Relaxed surfaces of ScTi2N2 (Immm)

Miller indices refer to the conventional cell with roughly a = 3.1 Å, b = 4.2 Å, c = 9.6 Å. A slab's termination, or an adsorbate's site, needn't be the most stable one. Unless it was free, the lattice is the bulk crystal's, which may come from another functional.

A (103) slab with Sc2 beyond the crystal's formula (N20Sc12Ti20), relaxed in r2SCAN:
52
Lattice="4.1263 0 0 0 13.3913 0 0 0 26.3577" pbc="T T F"
N 0 0.078 7.57
N 2.063 2.242 7.594
Sc 2.063 4.299 7.614
Ti 0 2.071 7.669
Sc 0 11.386 7.656
Ti 2.063 0.24 7.849
Ti 0 0.015 9.732
N 2.063 4.61 9.723
N 0 6.823 9.809
N 0 11.228 9.772
N 2.063 0.114 9.888
Sc 2.063 2.346 9.895
Ti 0 4.796 9.905
Ti 2.063 6.694 9.879
Sc 0 8.993 9.919
Ti 2.063 11.424 9.952
Ti 2.063 4.565 11.828
Ti 0 11.192 11.877
N 0 4.642 12.042
Sc 2.063 0.174 12.075
N 2.063 2.452 12.092
Sc 0 6.86 12.091
N 0 9.104 12.08
N 2.063 11.334 12.054
Ti 0 2.599 12.218
Ti 2.063 9.273 12.201
Ti 0 9.009 14.14
Ti 2.063 2.335 14.157
N 2.063 0.274 14.304
N 0 2.504 14.278
Sc 0 4.748 14.266
N 0 6.966 14.316
N 2.063 9.156 14.266
Sc 2.063 11.434 14.282
Ti 0 0.416 14.481
Ti 2.063 7.042 14.529
Ti 2.063 0.184 16.406
Sc 0 2.614 16.438
N 0 4.785 16.548
Ti 2.063 4.914 16.479
Ti 0 6.811 16.453
Sc 2.063 9.262 16.463
N 2.063 11.494 16.47
N 0 0.38 16.586
N 2.063 6.998 16.635
Ti 0 11.593 16.626
Ti 2.063 11.368 18.508
Sc 0 0.222 18.702
Sc 2.063 7.309 18.743
Ti 0 9.536 18.689
N 2.063 9.366 18.764
N 0 11.53 18.788

A (103) slab with ScTi2 beyond the crystal's formula (N18Sc10Ti20), relaxed in r2SCAN:
48
Lattice="4.1263 0 0 0 13.3913 0 0 0 24.1267" pbc="T T F"
N 0 0.069 7.544
N 0 9.019 7.535
Ti 0 2.061 7.633
N 2.063 2.255 7.575
Sc 2.063 4.461 7.675
Ti 2.063 8.961 7.658
Sc 0 11.246 7.677
Ti 2.063 0.237 7.799
Ti 0 6.981 7.827
Ti 0 0.027 9.697
Ti 2.063 6.738 9.698
N 2.063 4.566 9.823
N 0 11.296 9.849
N 2.063 0.117 9.863
Sc 2.063 2.329 9.858
Ti 0 4.783 9.881
N 0 6.844 9.876
Sc 0 9.05 9.867
Ti 2.063 11.433 9.942
Ti 2.063 4.509 11.856
Ti 0 11.194 11.893
N 0 4.627 12.02
N 2.063 11.325 12.044
Sc 2.063 0.192 12.063
N 2.063 2.451 12.083
Sc 0 6.888 12.063
N 0 9.149 12.107
Ti 0 2.581 12.234
Ti 2.063 9.267 12.271
Ti 2.063 2.343 14.185
Ti 0 8.993 14.246
N 2.063 0.268 14.264
N 0 2.48 14.278
Sc 0 4.726 14.26
N 0 6.931 14.251
N 2.063 9.209 14.304
Sc 2.063 11.447 14.269
Ti 0 0.358 14.429
Ti 2.063 7.038 14.429
Ti 2.063 0.147 16.328
Ti 0 6.794 16.3
Sc 0 2.53 16.45
Ti 2.063 4.814 16.468
Sc 2.063 9.315 16.452
Ti 0 11.714 16.494
N 0 0.316 16.583
N 0 4.756 16.592
N 2.063 11.521 16.552
